Relaxed point defects in SiC (Pnma)

Each is one defect in a periodic cell, named by the atoms that it adds and removes. Nearby atoms may have rearranged, and its site needn't be the most stable one. Unless it was free, the lattice is the bulk crystal's, which may come from another functional.

One C vacancy (79 C and 80 Si atoms, charge -1, atomic moments summing to 0.4 μB), loosely relaxed in r2SCAN:
159
Lattice="0 0 -10.6681 10.2054 0 -5.3341 0 -15.4142 0" pbc="T T T"
C 6.08 -13.088 -13.8
Si 9.267 -13.076 -13.821
C 6.097 -10.023 -13.788
Si 9.297 -10.022 -13.786
C 6.651 -6.889 -13.798
Si 8.552 -6.884 -13.807
C 6.654 -3.853 -13.781
Si 8.566 -3.843 -13.787
C 6.638 -0.825 -13.804
Si 8.537 -0.803 -13.829
C 8.588 -14.569 -12.951
Si 6.728 -14.593 -12.888
Si 6.738 -11.563 -12.894
C 8.645 -11.549 -12.9
Si 6.757 -8.525 -12.87
C 8.659 -8.517 -12.879
Si 6.012 -5.389 -12.89
C 9.211 -5.382 -12.89
Si 6.021 -2.315 -12.882
C 9.215 -2.304 -12.905
Si 9.473 -14.555 -11.316
C 0.999 -14.607 -11.114
Si 4.2 -14.592 -11.124
C 6.094 -14.597 -11.144
C 0.999 -11.561 -11.097
Si 4.192 -11.569 -11.099
C 6.109 -11.568 -11.111
Si 9.305 -11.564 -11.122
C 1.002 -8.53 -11.125
Si 4.205 -8.527 -11.132
C 6.106 -8.524 -11.132
Si 9.309 -8.52 -11.14
C 1.555 -5.394 -11.115
Si 3.46 -5.389 -11.11
C 6.662 -5.383 -11.12
Si 8.567 -5.371 -11.12
C 1.551 -2.336 -11.113
Si 3.453 -2.311 -11.096
C 6.69 -2.296 -11.114
Si 8.623 -2.256 -11.127
C 8.69 -13.109 -10.255
C 9.35 -0.714 -10.267
Si 1.631 -13.111 -10.202
C 3.535 -13.101 -10.2
Si 6.768 -13.119 -10.236
Si 1.642 -10.031 -10.209
C 3.548 -10.026 -10.21
Si 6.752 -10.029 -10.225
C 8.654 -10.019 -10.225
Si 0.9 -6.895 -10.197
C 4.103 -6.89 -10.202
Si 6.004 -6.888 -10.201
C 9.206 -6.879 -10.212
Si 0.909 -3.858 -10.216
C 4.107 -3.851 -10.219
Si 6.028 -3.84 -10.224
C 9.215 -3.826 -10.233
Si 0.882 -0.832 -10.208
C 4.095 -0.806 -10.181
Si 6.002 -0.805 -10.205
C 0.953 -13.102 -8.457
C 6.082 -13.118 -8.458
Si 9.312 -13.1 -8.468
C 6.097 -10.029 -8.456
Si 9.3 -10.026 -8.455
C 1.547 -6.9 -8.457
Si 3.449 -6.892 -8.464
C 6.652 -6.891 -8.463
Si 8.553 -6.885 -8.474
Si 8.573 -3.838 -8.458
C 1.522 -0.85 -8.491
C 6.693 -0.816 -8.49
Si 8.62 -0.769 -8.522
Si 4.146 -13.122 -8.417
C 0.995 -10.034 -8.44
Si 4.192 -10.033 -8.441
C 1.551 -3.867 -8.44
C 6.658 -3.854 -8.448
Si 3.466 -3.847 -8.441
Si 3.396 -0.795 -8.445
Si 6.733 -11.574 -7.564
C 8.651 -11.561 -7.577
Si 0.91 -5.395 -7.55
Si 6.01 -5.388 -7.557
C 9.21 -5.382 -7.556
Si 0.913 -2.321 -7.55
C 4.113 -2.304 -7.553
Si 6.021 -2.305 -7.572
C 9.22 -2.301 -7.578
C 3.426 -14.596 -7.468
Si 6.764 -14.607 -7.539
C 8.662 -14.583 -7.548
Si 1.622 -11.593 -7.542
C 3.541 -11.564 -7.55
Si 1.653 -8.536 -7.525
C 3.555 -8.528 -7.536
Si 6.756 -8.528 -7.536
C 8.659 -8.521 -7.546
C 4.107 -5.389 -7.545
Si 1.387 -14.675 -7.428
Si 4.163 -14.616 -5.775
C 6.086 -14.61 -5.811
Si 9.307 -14.593 -5.813
C 1.005 -11.601 -5.763
Si 4.175 -11.577 -5.77
C 6.095 -11.563 -5.786
Si 9.291 -11.559 -5.797
C 1.003 -8.537 -5.788
Si 4.201 -8.532 -5.797
C 6.104 -8.527 -5.799
Si 9.307 -8.524 -5.805
C 1.556 -5.395 -5.78
Si 3.458 -5.394 -5.774
C 6.658 -5.392 -5.787
Si 8.56 -5.388 -5.785
C 1.585 -2.324 -5.786
Si 3.469 -2.324 -5.779
C 6.657 -2.321 -5.799
Si 8.557 -2.307 -5.807
C 3.542 -13.106 -4.864
Si 6.729 -13.105 -4.903
C 8.632 -13.086 -4.917
Si 1.645 -10.055 -4.882
C 3.547 -10.032 -4.876
Si 6.744 -10.03 -4.892
C 8.648 -10.024 -4.891
Si 0.902 -6.895 -4.863
C 4.101 -6.896 -4.868
Si 6.001 -6.894 -4.868
C 9.204 -6.888 -4.877
C 4.108 -3.861 -4.884
Si 6.016 -3.853 -4.892
Si 0.924 -3.837 -4.886
C 9.199 -3.847 -4.902
Si 5.997 -0.824 -4.871
C 9.187 -0.817 -4.896
Si 1.089 -0.686 -4.876
Si 1.61 -13.235 -4.835
C 4.109 -0.837 -4.846
C 0.995 -13.098 -3.057
Si 4.185 -13.093 -3.108
C 0.997 -10.032 -3.112
Si 4.195 -10.029 -3.108
C 1.548 -6.897 -3.122
Si 3.449 -6.893 -3.131
C 1.557 -3.863 -3.107
Si 3.468 -3.852 -3.104
C 1.582 -0.844 -3.07
Si 3.464 -0.825 -3.104
Si 1.66 -14.611 -2.171
C 3.562 -14.592 -2.193
Si 1.641 -11.565 -2.204
C 3.553 -11.559 -2.208
Si 1.653 -8.532 -2.195
C 3.555 -8.526 -2.201
Si 0.91 -5.393 -2.22
C 4.109 -5.393 -2.211
Si 0.916 -2.327 -2.218
C 4.121 -2.326 -2.191

One Si vacancy (80 C and 79 Si atoms, charge -4), relaxed in r2SCAN:
159
Lattice="0 0 -10.6681 10.2054 0 -5.3341 0 -15.4142 0" pbc="T T T"
C 6.104 -13.093 -13.779
Si 9.328 -13.094 -13.788
C 6.112 -10.024 -13.789
Si 9.313 -10.031 -13.786
C 6.643 -6.891 -13.795
Si 8.543 -6.89 -13.806
C 6.622 -3.853 -13.783
Si 8.534 -3.843 -13.786
C 6.617 -0.813 -13.793
Si 8.511 -0.812 -13.817
Si 6.746 -14.597 -12.871
C 8.653 -14.592 -12.886
Si 6.75 -11.577 -12.893
C 8.666 -11.552 -12.892
Si 6.759 -8.532 -12.871
C 8.663 -8.521 -12.878
Si 5.99 -5.384 -12.893
C 9.19 -5.389 -12.888
Si 5.97 -2.296 -12.895
C 9.18 -2.325 -12.888
Si 9.337 -14.593 -11.157
C 0.967 -14.595 -11.121
Si 4.198 -14.595 -11.138
C 6.11 -14.596 -11.122
C 1.034 -11.553 -11.114
Si 4.208 -11.56 -11.112
C 6.126 -11.556 -11.107
Si 9.319 -11.566 -11.123
C 1.01 -8.521 -11.131
Si 4.209 -8.531 -11.136
C 6.113 -8.524 -11.129
Si 9.314 -8.531 -11.138
C 1.539 -5.389 -11.119
Si 3.445 -5.388 -11.112
C 6.641 -5.39 -11.121
Si 8.545 -5.387 -11.115
C 1.534 -2.322 -11.114
Si 3.44 -2.32 -11.108
C 6.639 -2.324 -11.119
Si 8.542 -2.305 -11.121
Si 1.663 -13.117 -10.209
C 3.572 -13.073 -10.231
Si 6.765 -13.105 -10.207
C 8.668 -13.09 -10.231
Si 1.666 -10.031 -10.221
C 3.567 -10.013 -10.204
Si 6.761 -10.033 -10.218
C 8.664 -10.023 -10.217
Si 0.894 -6.89 -10.202
C 4.094 -6.893 -10.21
Si 5.995 -6.892 -10.202
C 9.195 -6.891 -10.21
C 4.078 -3.869 -10.211
C 9.183 -3.856 -10.226
Si 0.888 -3.841 -10.22
Si 5.991 -3.846 -10.219
Si 0.879 -0.802 -10.182
C 4.095 -0.837 -10.226
Si 5.984 -0.814 -10.194
C 9.206 -0.819 -10.225
Si 9.338 -13.109 -8.463
C 1.011 -10.024 -8.453
C 1.54 -6.895 -8.462
Si 3.444 -6.893 -8.471
C 6.645 -6.894 -8.462
Si 8.546 -6.89 -8.472
C 1.524 -0.84 -8.451
Si 3.441 -0.777 -8.47
C 6.648 -0.826 -8.465
Si 8.549 -0.802 -8.491
C 1.009 -13.093 -8.439
Si 4.207 -13.146 -8.42
C 6.126 -13.096 -8.447
Si 4.207 -10.04 -8.435
C 6.116 -10.026 -8.448
Si 9.32 -10.036 -8.448
C 1.526 -3.865 -8.443
C 6.631 -3.857 -8.444
Si 3.446 -3.845 -8.433
Si 8.543 -3.842 -8.447
C 3.545 -14.605 -7.696
C 8.698 -14.596 -7.603
C 3.574 -11.558 -7.558
C 8.682 -11.56 -7.56
Si 0.892 -5.391 -7.556
C 4.09 -5.401 -7.551
Si 5.994 -5.388 -7.554
C 9.194 -5.39 -7.553
C 4.084 -2.33 -7.558
C 9.189 -2.319 -7.553
Si 1.76 -14.599 -7.521
Si 6.758 -14.612 -7.49
Si 1.666 -11.58 -7.55
Si 6.759 -11.583 -7.545
Si 1.662 -8.533 -7.532
C 3.563 -8.518 -7.543
Si 6.763 -8.533 -7.531
C 8.668 -8.522 -7.546
Si 0.887 -2.309 -7.55
Si 5.976 -2.3 -7.541
C 1.008 -14.584 -5.8
Si 9.173 -14.61 -5.798
C 1.009 -11.556 -5.784
Si 4.193 -11.622 -5.758
C 6.123 -11.567 -5.775
Si 9.33 -11.564 -5.777
C 1.006 -8.524 -5.796
Si 4.21 -8.526 -5.801
C 6.116 -8.522 -5.796
Si 9.313 -8.525 -5.804
C 1.538 -5.397 -5.787
Si 3.446 -5.402 -5.778
C 6.642 -5.39 -5.785
Si 8.542 -5.384 -5.782
C 1.537 -2.33 -5.785
Si 3.461 -2.277 -5.759
C 6.621 -2.314 -5.783
Si 8.511 -2.298 -5.782
C 6.508 -14.689 -5.735
Si 1.737 -13.102 -4.883
Si 6.759 -13.142 -4.891
C 8.685 -13.041 -4.866
Si 1.677 -10.042 -4.896
C 3.57 -9.994 -4.897
Si 6.756 -10.043 -4.896
C 8.667 -10.014 -4.887
Si 0.893 -6.894 -4.869
C 4.097 -6.897 -4.874
Si 5.994 -6.889 -4.869
C 9.197 -6.887 -4.876
C 4.068 -3.896 -4.903
C 9.177 -3.854 -4.895
Si 0.897 -3.842 -4.892
Si 5.973 -3.83 -4.899
Si 0.932 -0.791 -4.876
C 9.199 -0.836 -4.866
Si 5.879 -0.731 -4.899
C 3.513 -12.946 -4.8
C 4.098 -0.945 -4.798
Si 4.185 -13.107 -3.163
Si 3.453 -0.822 -3.169
C 1.015 -13.095 -3.115
C 1.018 -10.026 -3.122
Si 4.202 -10.038 -3.126
C 1.542 -6.893 -3.128
Si 3.447 -6.893 -3.139
C 1.528 -3.856 -3.111
Si 3.449 -3.842 -3.123
C 1.532 -0.818 -3.116
Si 1.65 -14.6 -2.183
C 3.552 -14.601 -2.2
Si 1.683 -11.577 -2.226
C 3.586 -11.541 -2.197
Si 1.664 -8.532 -2.202
C 3.564 -8.521 -2.207
Si 0.895 -5.386 -2.224
C 4.088 -5.395 -2.215
Si 0.889 -2.301 -2.218
C 4.074 -2.343 -2.183

One Si vacancy (80 C and 79 Si atoms, charge -3, atomic moments summing to 0.5 μB), loosely relaxed in r2SCAN:
159
Lattice="0 0 -10.6681 10.2054 0 -5.3341 0 -15.4142 0" pbc="T T T"
C 6.104 -13.093 -13.778
Si 9.325 -13.091 -13.79
C 6.11 -10.025 -13.787
Si 9.311 -10.031 -13.785
C 6.643 -6.892 -13.794
Si 8.544 -6.892 -13.806
C 6.628 -3.856 -13.782
Si 8.54 -3.848 -13.785
C 6.626 -0.816 -13.788
Si 8.523 -0.811 -13.816
Si 6.749 -14.594 -12.867
C 8.654 -14.591 -12.888
Si 6.75 -11.574 -12.89
C 8.664 -11.553 -12.891
Si 6.759 -8.534 -12.868
C 8.662 -8.522 -12.878
Si 5.994 -5.387 -12.892
C 9.193 -5.39 -12.888
Si 5.986 -2.304 -12.892
C 9.18 -2.326 -12.889
Si 9.33 -14.588 -11.156
C 0.98 -14.595 -11.117
Si 4.201 -14.59 -11.133
C 6.11 -14.596 -11.12
C 1.03 -11.554 -11.111
Si 4.208 -11.559 -11.105
C 6.124 -11.557 -11.105
Si 9.315 -11.563 -11.121
C 1.01 -8.523 -11.129
Si 4.209 -8.531 -11.134
C 6.112 -8.525 -11.128
Si 9.314 -8.53 -11.137
C 1.541 -5.39 -11.121
Si 3.445 -5.391 -11.117
C 6.644 -5.39 -11.12
Si 8.547 -5.388 -11.116
C 1.537 -2.322 -11.119
Si 3.441 -2.317 -11.117
C 6.641 -2.325 -11.118
Si 8.542 -2.308 -11.122
Si 1.663 -13.11 -10.207
C 3.57 -13.076 -10.224
Si 6.762 -13.103 -10.205
C 8.665 -13.089 -10.229
Si 1.664 -10.031 -10.219
C 3.565 -10.014 -10.203
Si 6.76 -10.032 -10.216
C 8.662 -10.022 -10.217
Si 0.894 -6.892 -10.201
C 4.095 -6.891 -10.21
Si 5.996 -6.892 -10.201
C 9.197 -6.889 -10.21
C 4.082 -3.864 -10.226
C 9.185 -3.855 -10.228
Si 0.891 -3.846 -10.225
Si 5.995 -3.849 -10.222
Si 0.88 -0.806 -10.186
C 4.095 -0.837 -10.234
Si 5.985 -0.815 -10.195
C 9.198 -0.817 -10.226
Si 9.329 -13.105 -8.459
C 1.009 -10.025 -8.451
C 1.541 -6.895 -8.461
Si 3.445 -6.895 -8.471
C 6.645 -6.894 -8.46
Si 8.546 -6.891 -8.472
C 1.519 -0.842 -8.455
Si 3.434 -0.782 -8.485
C 6.645 -0.825 -8.464
Si 8.544 -0.801 -8.489
C 1.006 -13.093 -8.44
Si 4.209 -13.148 -8.41
C 6.124 -13.099 -8.443
Si 4.207 -10.042 -8.433
C 6.114 -10.027 -8.446
Si 9.317 -10.034 -8.447
C 1.528 -3.865 -8.446
C 6.634 -3.858 -8.445
Si 3.446 -3.849 -8.448
Si 8.545 -3.845 -8.449
C 3.535 -14.616 -7.689
C 8.694 -14.596 -7.595
C 3.572 -11.563 -7.555
C 8.677 -11.559 -7.558
Si 0.894 -5.393 -7.558
C 4.092 -5.397 -7.555
Si 5.996 -5.389 -7.555
C 9.195 -5.389 -7.554
Si 0.882 -2.313 -7.558
C 4.087 -2.33 -7.572
C 9.191 -2.317 -7.558
Si 1.743 -14.602 -7.524
Si 6.757 -14.611 -7.488
Si 1.663 -11.578 -7.549
Si 6.756 -11.581 -7.543
Si 1.661 -8.534 -7.531
C 3.563 -8.52 -7.542
Si 6.761 -8.533 -7.53
C 8.666 -8.522 -7.545
Si 5.982 -2.304 -7.549
C 1.008 -14.585 -5.797
Si 9.21 -14.602 -5.802
C 1.006 -11.555 -5.782
Si 4.194 -11.622 -5.758
C 6.121 -11.57 -5.773
Si 9.325 -11.563 -5.776
C 1.007 -8.523 -5.795
Si 4.21 -8.526 -5.801
C 6.115 -8.523 -5.794
Si 9.313 -8.527 -5.803
C 1.54 -5.391 -5.787
Si 3.446 -5.394 -5.784
C 6.645 -5.391 -5.786
Si 8.545 -5.387 -5.782
C 1.534 -2.323 -5.788
Si 3.442 -2.3 -5.802
C 6.629 -2.32 -5.787
Si 8.523 -2.302 -5.785
C 6.445 -14.671 -5.744
Si 1.719 -13.096 -4.878
Si 6.757 -13.142 -4.89
C 8.682 -13.05 -4.871
Si 1.672 -10.038 -4.893
C 3.567 -9.998 -4.892
Si 6.755 -10.044 -4.893
C 8.663 -10.017 -4.886
Si 0.894 -6.893 -4.868
C 4.099 -6.886 -4.875
Si 5.997 -6.891 -4.869
C 9.198 -6.888 -4.876
C 4.078 -3.873 -4.901
C 9.18 -3.854 -4.896
Si 0.896 -3.845 -4.893
Si 5.99 -3.838 -4.898
Si 0.907 -0.793 -4.875
C 9.198 -0.831 -4.872
Si 5.955 -0.734 -4.902
C 3.501 -12.947 -4.789
C 4.135 -0.978 -4.784
Si 4.189 -13.094 -3.151
C 1.006 -13.089 -3.11
C 1.014 -10.025 -3.119
Si 4.202 -10.035 -3.121
C 1.543 -6.891 -3.127
Si 3.447 -6.892 -3.139
C 1.53 -3.855 -3.113
Si 3.447 -3.848 -3.122
C 1.531 -0.812 -3.121
Si 3.437 -0.805 -3.132
Si 1.644 -14.589 -2.182
C 3.551 -14.591 -2.199
Si 1.676 -11.571 -2.221
C 3.58 -11.541 -2.194
Si 1.663 -8.531 -2.2
C 3.564 -8.519 -2.207
Si 0.895 -5.388 -2.224
C 4.091 -5.391 -2.22
Si 0.889 -2.304 -2.22
C 4.084 -2.337 -2.207

One interstitial C atom (81 C and 80 Si atoms, charge +2), loosely relaxed in r2SCAN:
161
Lattice="0 0 -10.6681 10.2054 0 -5.3341 0 -15.4142 0" pbc="T T T"
C 6.104 -13.105 -13.781
Si 9.305 -13.098 -13.782
C 6.092 -10.045 -13.759
Si 9.288 -10.034 -13.774
C 6.645 -6.888 -13.777
Si 8.558 -6.887 -13.817
C 6.667 -3.818 -13.819
Si 8.585 -3.816 -13.837
C 6.666 -0.809 -13.806
Si 8.565 -0.801 -13.817
C 9.292 -5.356 -12.992
Si 6.028 -5.34 -12.964
Si 6.766 -14.598 -12.865
C 8.667 -14.593 -12.875
Si 6.743 -11.585 -12.869
C 8.654 -11.562 -12.885
C 8.64 -8.517 -12.876
Si 6.024 -2.291 -12.899
C 9.223 -2.307 -12.899
Si 6.729 -8.544 -12.844
C 6.926 -5.127 -11.298
Si 8.776 -5.135 -11.268
C 1.009 -14.598 -11.134
Si 4.211 -14.606 -11.137
C 6.113 -14.609 -11.131
Si 9.322 -14.575 -11.142
C 1.001 -11.568 -11.106
Si 4.193 -11.592 -11.101
C 6.107 -11.618 -11.094
Si 9.296 -11.555 -11.115
C 6.017 -8.69 -11.115
Si 4.135 -8.596 -11.147
C 1.004 -8.532 -11.127
Si 9.223 -8.477 -11.131
C 1.572 -5.399 -11.13
Si 3.486 -5.401 -11.106
C 1.569 -2.315 -11.13
Si 3.469 -2.31 -11.123
C 6.68 -2.287 -11.127
Si 8.584 -2.255 -11.127
C 7.182 -6.355 -10.645
C 8.603 -6.793 -10.357
Si 1.65 -13.107 -10.217
C 3.55 -13.116 -10.211
Si 6.758 -13.13 -10.21
C 8.66 -13.086 -10.213
C 3.521 -10.063 -10.197
Si 6.737 -10.114 -10.195
Si 1.628 -10.043 -10.208
C 8.642 -10.007 -10.212
Si 0.897 -6.894 -10.213
C 4.077 -6.941 -10.191
C 4.129 -3.864 -10.237
Si 0.924 -3.844 -10.247
Si 6.027 -3.789 -10.232
C 9.294 -3.756 -10.211
Si 0.909 -0.812 -10.206
C 4.112 -0.825 -10.205
Si 6.008 -0.804 -10.199
C 9.22 -0.783 -10.212
Si 5.864 -7.277 -9.932
C 1.001 -13.094 -8.45
C 1.543 -6.899 -8.473
C 6.66 -3.887 -8.464
C 1.575 -3.835 -8.471
Si 3.475 -3.835 -8.46
Si 8.579 -3.843 -8.46
C 1.558 -0.809 -8.469
Si 3.458 -0.813 -8.474
C 6.665 -0.824 -8.469
Si 8.565 -0.808 -8.48
Si 4.202 -13.113 -8.444
C 6.104 -13.117 -8.445
Si 9.307 -13.104 -8.446
Si 4.179 -10.05 -8.428
C 6.089 -10.057 -8.421
C 0.981 -10.025 -8.435
Si 9.295 -10.044 -8.441
Si 3.422 -6.904 -8.446
Si 8.444 -6.901 -8.42
C 6.549 -6.986 -8.264
C 8.656 -11.57 -7.552
Si 0.951 -5.372 -7.618
C 4.083 -5.382 -7.557
C 9.194 -5.403 -7.579
Si 0.923 -2.301 -7.567
C 4.122 -2.318 -7.558
Si 6.019 -2.314 -7.568
C 9.218 -2.315 -7.566
Si 1.664 -14.592 -7.534
C 3.563 -14.604 -7.536
Si 6.765 -14.608 -7.527
C 8.665 -14.601 -7.542
Si 1.64 -11.568 -7.549
C 3.551 -11.577 -7.546
Si 6.742 -11.596 -7.535
Si 1.622 -8.524 -7.539
C 3.531 -8.535 -7.515
C 8.655 -8.543 -7.538
Si 5.975 -5.396 -7.525
Si 6.755 -8.609 -7.432
C 1.015 -14.581 -5.802
Si 4.213 -14.597 -5.801
C 6.113 -14.601 -5.796
Si 9.316 -14.597 -5.806
Si 4.192 -11.575 -5.772
C 6.106 -11.575 -5.759
Si 9.297 -11.573 -5.776
C 1 -11.548 -5.773
Si 4.205 -8.553 -5.788
C 0.946 -8.463 -5.762
Si 9.31 -8.536 -5.795
C 1.554 -5.354 -5.81
Si 3.491 -5.357 -5.789
C 6.643 -5.387 -5.77
Si 8.553 -5.389 -5.788
C 1.584 -2.295 -5.799
Si 3.476 -2.293 -5.789
C 6.667 -2.314 -5.806
Si 8.569 -2.301 -5.803
C 6.094 -8.563 -5.724
Si 1.655 -13.094 -4.882
C 3.554 -13.1 -4.876
Si 6.755 -13.112 -4.878
C 8.656 -13.101 -4.881
Si 1.626 -10.033 -4.869
C 3.529 -10.03 -4.876
C 8.651 -10.032 -4.877
Si 1.3 -6.907 -4.902
C 4.062 -6.895 -4.873
Si 6.001 -6.904 -4.857
C 9.199 -6.893 -4.886
Si 0.965 -3.793 -4.872
C 4.105 -3.841 -4.889
Si 6.018 -3.83 -4.908
C 9.215 -3.844 -4.934
Si 0.915 -0.793 -4.872
C 4.117 -0.815 -4.87
Si 6.014 -0.811 -4.873
C 9.214 -0.817 -4.882
Si 6.75 -10.06 -4.847
C 1.003 -13.099 -3.116
Si 4.204 -13.107 -3.109
C 0.987 -10.035 -3.111
Si 4.192 -10.048 -3.109
C 1.534 -6.898 -3.119
Si 3.483 -6.898 -3.105
C 1.571 -3.856 -3.103
Si 3.478 -3.84 -3.103
C 1.56 -0.816 -3.135
Si 3.46 -0.813 -3.139
Si 1.663 -14.598 -2.198
C 3.563 -14.603 -2.204
Si 1.643 -11.575 -2.211
C 3.555 -11.571 -2.212
Si 1.638 -8.55 -2.194
C 3.535 -8.536 -2.215
Si 0.9 -5.382 -2.227
C 4.136 -5.388 -2.207
Si 0.916 -2.305 -2.225
C 4.123 -2.314 -2.218

One interstitial C atom (81 C and 80 Si atoms, charge +4), loosely relaxed in r2SCAN:
161
Lattice="0 0 -10.6681 10.2054 0 -5.3341 0 -15.4142 0" pbc="T T T"
C 6.104 -13.1 -13.791
Si 9.307 -13.099 -13.788
C 6.093 -10.028 -13.821
Si 9.287 -10.037 -13.776
C 6.606 -6.914 -13.806
Si 8.549 -6.901 -13.815
Si 8.561 -3.823 -13.783
C 6.653 -0.821 -13.783
Si 8.553 -0.802 -13.805
C 6.646 -3.875 -13.738
Si 6.762 -14.595 -12.861
C 8.662 -14.59 -12.877
Si 6.746 -11.577 -12.901
C 8.654 -11.557 -12.895
Si 6.728 -8.562 -12.886
C 8.637 -8.505 -12.855
Si 6.009 -5.419 -12.916
C 9.205 -5.385 -12.913
Si 6.002 -2.299 -12.871
C 9.203 -2.31 -12.879
Si 4.095 -8.622 -11.167
C 5.997 -8.585 -11.185
Si 8.695 -5.292 -11.17
C 1.003 -14.595 -11.13
Si 4.209 -14.604 -11.139
C 6.113 -14.606 -11.125
Si 9.312 -14.584 -11.142
C 1.003 -11.565 -11.113
Si 4.198 -11.594 -11.12
C 6.111 -11.569 -11.12
Si 9.301 -11.563 -11.127
C 1.017 -8.525 -11.111
Si 9.296 -8.506 -11.127
C 1.539 -5.364 -11.092
Si 3.405 -5.36 -11.093
C 1.547 -2.311 -11.112
Si 3.448 -2.298 -11.113
C 6.66 -2.345 -11.106
Si 8.563 -2.28 -11.114
C 6.753 -5.483 -10.888
Si 5.717 -7.033 -10.313
Si 1.652 -13.107 -10.22
C 3.553 -13.108 -10.221
Si 6.76 -13.105 -10.222
C 8.659 -13.082 -10.219
Si 1.631 -10.055 -10.206
C 3.525 -10.068 -10.21
Si 6.742 -10.042 -10.238
C 8.656 -10.001 -10.223
Si 0.888 -6.886 -10.196
C 3.935 -6.936 -10.248
C 4.098 -3.86 -10.22
Si 0.883 -3.818 -10.208
Si 5.994 -3.81 -10.151
C 9.224 -3.826 -10.213
Si 0.896 -0.8 -10.192
C 4.102 -0.823 -10.203
Si 5.998 -0.811 -10.183
C 9.2 -0.801 -10.203
C 8.792 -6.89 -10.135
C 7.47 -6.466 -9.757
C 6.611 -6.815 -8.634
C 1.004 -13.092 -8.453
Si 4.207 -13.1 -8.457
C 6.108 -13.076 -8.458
Si 9.309 -13.102 -8.452
Si 9.318 -10.061 -8.455
Si 4.208 -10.029 -8.455
C 6.131 -9.967 -8.463
C 1.513 -6.888 -8.452
Si 3.393 -6.894 -8.46
C 1.546 -0.809 -8.458
Si 3.445 -0.802 -8.47
Si 8.548 -0.8 -8.468
C 0.978 -10.027 -8.444
Si 9.464 -6.977 -8.369
C 1.533 -3.84 -8.441
Si 3.439 -3.821 -8.449
C 6.652 -3.82 -8.411
Si 8.568 -3.837 -8.433
C 6.647 -0.806 -8.45
Si 1.65 -11.57 -7.559
C 3.567 -11.555 -7.568
C 8.664 -11.557 -7.558
Si 6.757 -11.55 -7.561
Si 1.627 -8.537 -7.556
C 3.532 -8.524 -7.56
Si 6.871 -8.451 -7.603
C 8.764 -8.493 -7.554
Si 0.905 -5.375 -7.576
C 4.089 -5.387 -7.575
Si 5.965 -5.327 -7.582
Si 1.658 -14.588 -7.529
C 3.561 -14.591 -7.543
Si 6.762 -14.578 -7.526
C 8.661 -14.59 -7.541
C 9.25 -5.35 -7.519
Si 0.9 -2.291 -7.547
C 4.097 -2.312 -7.545
Si 5.997 -2.277 -7.526
C 9.207 -2.311 -7.548
Si 4.204 -8.569 -5.852
C 6.105 -8.476 -5.862
C 1.006 -14.588 -5.797
Si 4.209 -14.591 -5.807
C 6.109 -14.591 -5.794
Si 9.309 -14.592 -5.805
C 1.007 -11.554 -5.784
Si 4.203 -11.581 -5.797
C 6.112 -11.551 -5.793
Si 9.3 -11.574 -5.781
C 1.003 -8.468 -5.772
Si 9.325 -8.547 -5.772
C 6.617 -5.404 -5.81
Si 8.552 -5.395 -5.773
C 1.559 -5.342 -5.804
Si 3.467 -5.299 -5.823
C 1.554 -2.304 -5.78
Si 3.452 -2.278 -5.78
C 6.653 -2.312 -5.762
Si 8.552 -2.295 -5.777
Si 1.654 -13.1 -4.886
C 3.554 -13.093 -4.887
Si 6.758 -13.097 -4.889
C 8.656 -13.092 -4.885
Si 1.65 -10.05 -4.891
C 3.553 -10.029 -4.908
Si 6.749 -10.025 -4.918
C 8.646 -10.022 -4.884
Si 1.618 -6.953 -4.942
C 3.841 -6.929 -4.887
Si 6.012 -6.903 -4.897
C 9.189 -6.898 -4.875
C 9.173 -3.85 -4.888
Si 0.928 -3.813 -4.876
C 4.106 -3.837 -4.884
Si 6.006 -3.836 -4.885
Si 0.897 -0.794 -4.86
C 4.104 -0.807 -4.867
Si 6.002 -0.798 -4.85
C 9.202 -0.812 -4.871
C 1.004 -13.098 -3.12
Si 4.206 -13.109 -3.121
Si 4.197 -10.062 -3.147
C 1.006 -10.047 -3.127
C 1.276 -6.933 -3.1
Si 3.512 -6.925 -3.056
C 1.575 -3.827 -3.109
Si 3.474 -3.814 -3.112
C 1.549 -0.807 -3.126
Si 3.449 -0.802 -3.137
Si 1.658 -14.592 -2.192
C 3.56 -14.597 -2.205
Si 1.651 -11.587 -2.218
C 3.561 -11.564 -2.23
Si 1.632 -8.592 -2.176
C 3.508 -8.549 -2.24
C 4.096 -5.396 -2.188
Si 0.928 -5.261 -2.158
Si 0.904 -2.278 -2.209
C 4.108 -2.312 -2.208
